Relaxed structures from a DFT study of CH2CHOH adsorbed on Ru(0001)

They can include metastable forms and reference structures, such as a clean host or a free molecule. Learned potentials proposed many of the starting structures, and made any amorphous part.

A slab (C2H4ORu64), relaxed in rev-vdW-DF2 with the first 32 atoms held:
71
Lattice="10.8425 0 0 -5.4212 9.3898 0 0 0 22.5" pbc="T T F"
Ru 0 1.565 6
Ru 2.711 1.565 6
Ru 5.421 1.565 6
Ru 8.132 1.565 6
Ru -1.355 3.912 6
Ru 1.355 3.912 6
Ru 4.066 3.912 6
Ru 6.777 3.912 6
Ru -2.711 6.26 6
Ru 0 6.26 6
Ru 2.711 6.26 6
Ru 5.421 6.26 6
Ru -4.066 8.607 6
Ru -1.355 8.607 6
Ru 1.355 8.607 6
Ru 4.066 8.607 6
Ru 1.355 0.783 8.138
Ru 4.066 0.783 8.138
Ru 6.777 0.783 8.138
Ru 9.487 0.783 8.138
Ru 0 3.13 8.138
Ru 2.711 3.13 8.138
Ru 5.421 3.13 8.138
Ru 8.132 3.13 8.138
Ru -1.355 5.477 8.138
Ru 1.355 5.477 8.138
Ru 4.066 5.477 8.138
Ru 6.777 5.477 8.138
Ru -2.711 7.825 8.138
Ru 0 7.825 8.138
Ru 2.711 7.825 8.138
Ru 5.421 7.825 8.138
Ru 5.424 6.254 10.244
Ru 0.009 1.561 10.264
Ru 2.714 1.558 10.269
Ru 5.43 1.561 10.267
Ru 8.142 1.56 10.278
Ru -1.347 3.908 10.263
Ru 1.361 3.905 10.267
Ru 4.078 3.91 10.266
Ru 6.781 3.917 10.274
Ru -2.711 6.25 10.269
Ru 0.006 6.253 10.278
Ru 2.72 6.252 10.278
Ru -4.057 8.601 10.265
Ru -1.347 8.602 10.267
Ru 1.367 8.599 10.271
Ru 4.07 8.61 10.273
Ru 1.369 0.791 12.329
Ru 4.066 0.777 12.329
Ru 6.783 0.781 12.33
Ru 9.492 0.794 12.328
Ru 0.003 3.124 12.335
Ru 2.715 3.123 12.328
Ru 5.417 3.085 12.323
Ru 8.141 3.102 12.324
Ru -1.334 5.485 12.327
Ru 1.362 5.47 12.332
Ru 4.05 5.462 12.331
Ru 0.002 7.816 12.333
Ru 2.697 7.824 12.327
Ru 5.417 7.834 12.342
Ru -2.664 7.853 12.316
Ru 6.79 5.448 12.467
C 5.852 5.959 14.383
O 5.64 7.364 14.541
C 7.125 5.376 14.631
H 4.928 5.434 14.668
H -4.344 7.802 14.741
H 7.15 4.357 15.026
H -2.9 6.014 14.983

A slab (C2H4ORu64), relaxed in rev-vdW-DF2 with the first 32 atoms held:
71
Lattice="10.8425 0 0 -5.4212 9.3898 0 0 0 22.5" pbc="T T F"
Ru 0 1.565 6
Ru 2.711 1.565 6
Ru 5.421 1.565 6
Ru 8.132 1.565 6
Ru -1.355 3.912 6
Ru 1.355 3.912 6
Ru 4.066 3.912 6
Ru 6.777 3.912 6
Ru -2.711 6.26 6
Ru 0 6.26 6
Ru 2.711 6.26 6
Ru 5.421 6.26 6
Ru -4.066 8.607 6
Ru -1.355 8.607 6
Ru 1.355 8.607 6
Ru 4.066 8.607 6
Ru 1.355 0.783 8.138
Ru 4.066 0.783 8.138
Ru 6.777 0.783 8.138
Ru 9.487 0.783 8.138
Ru 0 3.13 8.138
Ru 2.711 3.13 8.138
Ru 5.421 3.13 8.138
Ru 8.132 3.13 8.138
Ru -1.355 5.477 8.138
Ru 1.355 5.477 8.138
Ru 4.066 5.477 8.138
Ru 6.777 5.477 8.138
Ru -2.711 7.825 8.138
Ru 0 7.825 8.138
Ru 2.711 7.825 8.138
Ru 5.421 7.825 8.138
Ru 5.424 1.566 10.243
Ru 0.01 1.558 10.276
Ru 2.718 1.56 10.278
Ru 8.131 1.561 10.262
Ru -1.353 3.908 10.276
Ru 1.364 3.913 10.274
Ru 4.075 3.911 10.273
Ru 6.783 3.899 10.263
Ru 0.007 6.245 10.269
Ru -2.701 6.254 10.264
Ru 2.72 6.255 10.282
Ru 5.429 6.254 10.264
Ru -4.06 8.6 10.27
Ru -1.348 8.604 10.267
Ru 1.359 8.606 10.263
Ru 4.071 8.602 10.268
Ru 1.364 0.775 12.332
Ru 4.056 0.793 12.33
Ru 9.521 0.809 12.314
Ru 0.006 3.129 12.334
Ru 2.712 3.136 12.331
Ru 5.429 3.149 12.327
Ru 8.135 3.131 12.332
Ru 1.356 5.446 12.33
Ru -1.359 5.466 12.328
Ru 4.086 5.453 12.329
Ru 6.779 5.475 12.333
Ru -2.735 7.81 12.328
Ru 5.442 7.821 12.326
Ru 6.803 0.747 12.441
Ru -0.032 7.805 12.352
Ru 2.744 7.812 12.351
C 0.32 9.224 14.175
H 0.088 8.111 14.321
C 7.132 0.14 14.445
O 2.52 8.344 14.566
H 4.979 0.431 14.698
H 3.448 8.614 14.745
H 7.408 0.913 15.168

A slab (C2H4ORu64), relaxed in rev-vdW-DF2 with the first 32 atoms held:
71
Lattice="10.8425 0 0 -5.4212 9.3898 0 0 0 22.5" pbc="T T F"
Ru 0 1.565 6
Ru 2.711 1.565 6
Ru 5.421 1.565 6
Ru 8.132 1.565 6
Ru -1.355 3.912 6
Ru 1.355 3.912 6
Ru 4.066 3.912 6
Ru 6.777 3.912 6
Ru -2.711 6.26 6
Ru 0 6.26 6
Ru 2.711 6.26 6
Ru 5.421 6.26 6
Ru -4.066 8.607 6
Ru -1.355 8.607 6
Ru 1.355 8.607 6
Ru 4.066 8.607 6
Ru 1.355 0.783 8.138
Ru 4.066 0.783 8.138
Ru 6.777 0.783 8.138
Ru 9.487 0.783 8.138
Ru 0 3.13 8.138
Ru 2.711 3.13 8.138
Ru 5.421 3.13 8.138
Ru 8.132 3.13 8.138
Ru -1.355 5.477 8.138
Ru 1.355 5.477 8.138
Ru 4.066 5.477 8.138
Ru 6.777 5.477 8.138
Ru -2.711 7.825 8.138
Ru 0 7.825 8.138
Ru 2.711 7.825 8.138
Ru 5.421 7.825 8.138
Ru 4.073 3.902 10.228
Ru 0.006 1.562 10.265
Ru 2.713 1.557 10.271
Ru 5.431 1.56 10.274
Ru 8.141 1.56 10.268
Ru -1.347 3.909 10.272
Ru 1.365 3.906 10.273
Ru 6.778 3.905 10.273
Ru -2.702 6.257 10.266
Ru 0.007 6.257 10.27
Ru 2.729 6.257 10.273
Ru 5.422 6.256 10.266
Ru -4.061 8.607 10.28
Ru -1.347 8.605 10.27
Ru 1.364 8.608 10.278
Ru 4.072 8.605 10.264
Ru 4.067 0.743 12.326
Ru 1.356 0.783 12.331
Ru 6.782 0.786 12.331
Ru 9.49 0.784 12.334
Ru 0 3.132 12.328
Ru 8.141 3.132 12.327
Ru -1.356 5.471 12.332
Ru 1.327 5.5 12.321
Ru 6.818 5.494 12.315
Ru -2.71 7.822 12.331
Ru 0.01 7.824 12.329
Ru 2.708 7.839 12.33
Ru 5.433 7.837 12.333
Ru 2.698 3.117 12.361
Ru 5.45 3.125 12.365
Ru 4.067 5.496 12.424
C 4.062 3.985 14.017
H 3.111 3.394 14.285
H 4.967 3.385 14.361
C 4.009 5.337 14.595
H 5.894 5.71 14.821
H 3.059 5.648 15.037
O 5.051 5.868 15.307

A slab (C2H4ORu64), relaxed in rev-vdW-DF2 with the first 32 atoms held:
71
Lattice="10.8425 0 0 -5.4212 9.3898 0 0 0 22.5" pbc="T T F"
Ru 0 1.565 6
Ru 2.711 1.565 6
Ru 5.421 1.565 6
Ru 8.132 1.565 6
Ru -1.355 3.912 6
Ru 1.355 3.912 6
Ru 4.066 3.912 6
Ru 6.777 3.912 6
Ru -2.711 6.26 6
Ru 0 6.26 6
Ru 2.711 6.26 6
Ru 5.421 6.26 6
Ru -4.066 8.607 6
Ru -1.355 8.607 6
Ru 1.355 8.607 6
Ru 4.066 8.607 6
Ru 1.355 0.783 8.138
Ru 4.066 0.783 8.138
Ru 6.777 0.783 8.138
Ru 9.487 0.783 8.138
Ru 0 3.13 8.138
Ru 2.711 3.13 8.138
Ru 5.421 3.13 8.138
Ru 8.132 3.13 8.138
Ru -1.355 5.477 8.138
Ru 1.355 5.477 8.138
Ru 4.066 5.477 8.138
Ru 6.777 5.477 8.138
Ru -2.711 7.825 8.138
Ru 0 7.825 8.138
Ru 2.711 7.825 8.138
Ru 5.421 7.825 8.138
Ru 4.08 8.612 10.239
Ru 0.006 1.565 10.275
Ru 2.716 1.571 10.272
Ru 5.433 1.56 10.28
Ru 8.136 1.561 10.279
Ru -1.35 3.909 10.274
Ru 1.359 3.901 10.286
Ru 4.071 3.907 10.271
Ru 6.783 3.905 10.27
Ru -2.699 6.254 10.268
Ru 0 6.251 10.261
Ru 2.719 6.255 10.257
Ru 5.426 6.26 10.264
Ru -4.056 8.602 10.268
Ru -1.358 8.602 10.259
Ru 1.362 8.597 10.257
Ru 1.354 0.777 12.331
Ru 4.034 0.807 12.323
Ru 9.505 0.791 12.326
Ru -0.012 3.112 12.337
Ru 2.722 3.121 12.336
Ru 5.418 3.141 12.338
Ru 8.136 3.134 12.339
Ru -1.374 5.473 12.332
Ru 4.107 5.457 12.319
Ru 6.776 5.476 12.334
Ru -2.716 7.82 12.327
Ru 5.428 7.82 12.322
Ru 6.771 0.749 12.374
Ru 1.362 5.486 12.363
Ru 2.732 7.794 12.36
Ru -0.026 7.853 12.354
C 0.888 8.489 14.226
C 2.039 7.562 14.346
H 6.645 0.157 14.438
O 1.554 6.192 14.543
H 2.31 5.653 14.856
H 0.02 8.317 14.889
H 2.812 7.792 15.095

A slab (C2H4ORu64), relaxed in rev-vdW-DF2 with the first 32 atoms held:
71
Lattice="10.8425 0 0 -5.4212 9.3898 0 0 0 22.5" pbc="T T F"
Ru 0 1.565 6
Ru 2.711 1.565 6
Ru 5.421 1.565 6
Ru 8.132 1.565 6
Ru -1.355 3.912 6
Ru 1.355 3.912 6
Ru 4.066 3.912 6
Ru 6.777 3.912 6
Ru -2.711 6.26 6
Ru 0 6.26 6
Ru 2.711 6.26 6
Ru 5.421 6.26 6
Ru -4.066 8.607 6
Ru -1.355 8.607 6
Ru 1.355 8.607 6
Ru 4.066 8.607 6
Ru 1.355 0.783 8.138
Ru 4.066 0.783 8.138
Ru 6.777 0.783 8.138
Ru 9.487 0.783 8.138
Ru 0 3.13 8.138
Ru 2.711 3.13 8.138
Ru 5.421 3.13 8.138
Ru 8.132 3.13 8.138
Ru -1.355 5.477 8.138
Ru 1.355 5.477 8.138
Ru 4.066 5.477 8.138
Ru 6.777 5.477 8.138
Ru -2.711 7.825 8.138
Ru 0 7.825 8.138
Ru 2.711 7.825 8.138
Ru 5.421 7.825 8.138
Ru 0.004 1.564 10.276
Ru 2.72 1.563 10.28
Ru 5.429 1.56 10.264
Ru 8.134 1.559 10.269
Ru -1.345 3.912 10.261
Ru 1.36 3.914 10.257
Ru 4.066 3.913 10.261
Ru 6.783 3.907 10.266
Ru -2.704 6.257 10.267
Ru 0.01 6.253 10.269
Ru 2.714 6.257 10.261
Ru 5.428 6.256 10.27
Ru -4.061 8.602 10.27
Ru -1.355 8.611 10.277
Ru 1.364 8.607 10.261
Ru 4.071 8.604 10.283
Ru 1.359 0.78 12.333
Ru 4.063 0.804 12.329
Ru 6.786 0.802 12.328
Ru 9.488 0.788 12.331
Ru 0 3.116 12.326
Ru 2.717 3.116 12.325
Ru 5.421 3.126 12.329
Ru 8.133 3.132 12.331
Ru -1.397 5.457 12.318
Ru 4.104 5.466 12.32
Ru 6.782 5.474 12.334
Ru -2.724 7.818 12.329
Ru -0.022 7.833 12.342
Ru 2.747 7.825 12.332
Ru 5.429 7.82 12.334
Ru 1.368 5.495 12.471
C 1.406 6.609 14.376
C 1.315 5.215 14.642
H 2.319 7.171 14.639
O 0.283 7.471 14.554
H -0.511 6.93 14.765
H 2.204 4.71 15.024
H 0.369 4.808 15.014
